Relaxed structures: CuIn4AlSe8

In CuIn4AlSe8, every Cu atom was replaced by Ag or Au. Each began in the structure of CuIn4AlSe8, and the atoms and the lattice relaxed within its symmetry.

CuIn4AlSe8 (P-42m), relaxed in r2SCAN (our DFT code):
{"group": "P-42m", "cell": {"a": 5.834, "c": 11.315}, "sites": [["Al", "1b", 0.5, 0.5, 0.5], ["Cu", "1a", 0, 0, 0], ["In", "4m", 0, 0.5, 0.2454], ["Se", "4n", 0.2467, 0.2467, 0.3942], ["Se", "4n", 0.2525, 0.2525, 0.8901]]}

CuIn4AlSe8 (P-42m), relaxed in PBEsol (our DFT code):
{"group": "P-42m", "cell": {"a": 5.774, "c": 11.152}, "sites": [["Al", "1b", 0.5, 0.5, 0.5], ["Cu", "1a", 0, 0, 0], ["In", "4m", 0, 0.5, 0.2443], ["Se", "4n", 0.2406, 0.2406, 0.3963], ["Se", "4n", 0.2571, 0.2571, 0.8954]]}

CuIn4AlSe8 (P-42m), relaxed in LDA (CP2K):
{"group": "P-42m", "cell": {"a": 5.714, "c": 11.096}, "sites": [["Al", "1b", 0.5, 0.5, 0.5], ["Cu", "1a", 0, 0, 0], ["In", "4m", 0, 0.5, 0.2447], ["Se", "4n", 0.2387, 0.2387, 0.3974], ["Se", "4n", 0.2592, 0.2592, 0.896]]}

AgIn4AlSe8 (P-42m), relaxed in LDA (CP2K):
{"group": "P-42m", "cell": {"a": 5.729, "c": 11.301}, "sites": [["Ag", "1a", 0, 0, 0], ["Al", "1b", 0.5, 0.5, 0.5], ["In", "4m", 0, 0.5, 0.251], ["Se", "4n", 0.2375, 0.2375, 0.4007], ["Se", "4n", 0.2764, 0.2764, 0.885]]}

AuIn4AlSe8 (P-42m), relaxed in PBEsol (our DFT code):
{"group": "P-42m", "cell": {"a": 5.779, "c": 11.35}, "sites": [["Al", "1b", 0.5, 0.5, 0.5], ["Au", "1a", 0, 0, 0], ["In", "4m", 0, 0.5, 0.2501], ["Se", "4n", 0.239, 0.239, 0.3995], ["Se", "4n", 0.2742, 0.2742, 0.8863]]}
